Relaxed structures from a DFT study of GeCl4 adsorbed on Si(100)-(2×1), with one OH and one H on each dimer, and every OH on the same side of the row

They can include metastable forms and reference structures, such as a clean host or a free molecule. Learned potentials proposed many of the starting structures, and made any amorphous part.

A slab (H24O4Si56), relaxed in r2SCAN+rVV10 with the first 32 atoms held:
84
Lattice="10.8715 0 0 0 10.8715 0 0 0 28" pbc="T T F"
H 0.806 0.806 5.006
H 6.239 0.804 5
H 1.912 1.912 5.006
H 7.35 1.914 5
H 3.524 3.524 5.006
H 8.957 3.522 5
H 4.63 4.63 5.006
H 10.068 4.632 5
H 0.804 6.239 5
H 6.242 6.242 5.006
H 7.348 7.348 5.006
H 1.914 7.35 5
H 3.522 8.957 5
H 8.959 8.959 5.006
H 4.632 10.068 5
H 10.066 10.066 5.006
Si 0 0 5.928
Si 5.436 0 5.928
Si 2.718 2.718 5.928
Si 8.154 2.718 5.928
Si 0 5.436 5.928
Si 5.436 5.436 5.928
Si 2.718 8.154 5.928
Si 8.154 8.154 5.928
Si 4.077 1.359 7.287
Si 9.513 1.359 7.287
Si 1.359 4.077 7.287
Si 6.795 4.077 7.287
Si 4.077 6.795 7.287
Si 9.513 6.795 7.287
Si 1.359 9.513 7.287
Si 6.795 9.513 7.287
Si 8.138 0.012 8.647
Si 5.468 2.703 8.642
Si 10.857 2.736 8.638
Si 8.149 5.424 8.647
Si 2.704 5.46 8.644
Si 0.011 8.148 8.647
Si 5.417 8.164 8.65
Si 2.739 10.845 8.636
Si 1.365 1.35 9.921
Si 4.111 4.101 9.927
Si 9.498 4.076 10.04
Si 6.768 6.784 9.972
Si 9.501 9.509 9.961
Si 6.802 1.355 10.067
Si 1.362 6.81 10.056
Si 4.076 9.506 10.064
Si 2.781 2.699 11.195
Si 0.002 0.014 11.268
Si 5.409 5.44 11.347
Si 8.145 8.124 11.289
Si 10.855 5.443 11.402
Si 5.447 10.853 11.448
Si 8.186 2.696 11.451
Si 2.702 8.173 11.469
Si 1.401 3.962 12.56
Si 4.009 1.379 12.701
Si 6.795 4.115 12.723
Si 9.488 6.846 12.742
Si 6.862 9.458 12.738
Si 1.288 9.598 12.744
Si 9.597 1.306 12.772
Si 4.09 6.783 12.803
Si 2.204 0.526 13.953
Si 0.529 2.29 13.952
Si 5.205 2.937 13.968
Si 2.647 5.302 13.996
Si 10.38 8.662 13.96
Si 8.653 10.372 13.969
Si 7.917 5.696 14.067
Si 5.715 7.906 14.092
H 4.153 4.014 14.309
O 6.801 6.78 14.623
H 2.606 0.162 15.343
H 5.659 2.439 15.295
H 8.544 5.053 15.25
H 5.112 8.553 15.285
O 0.21 2.922 15.439
O 2.047 5.388 15.416
H 10.751 8.298 15.358
O 8.109 10.752 15.485
H 0.725 3.727 15.646
H 8.702 0.361 16.07
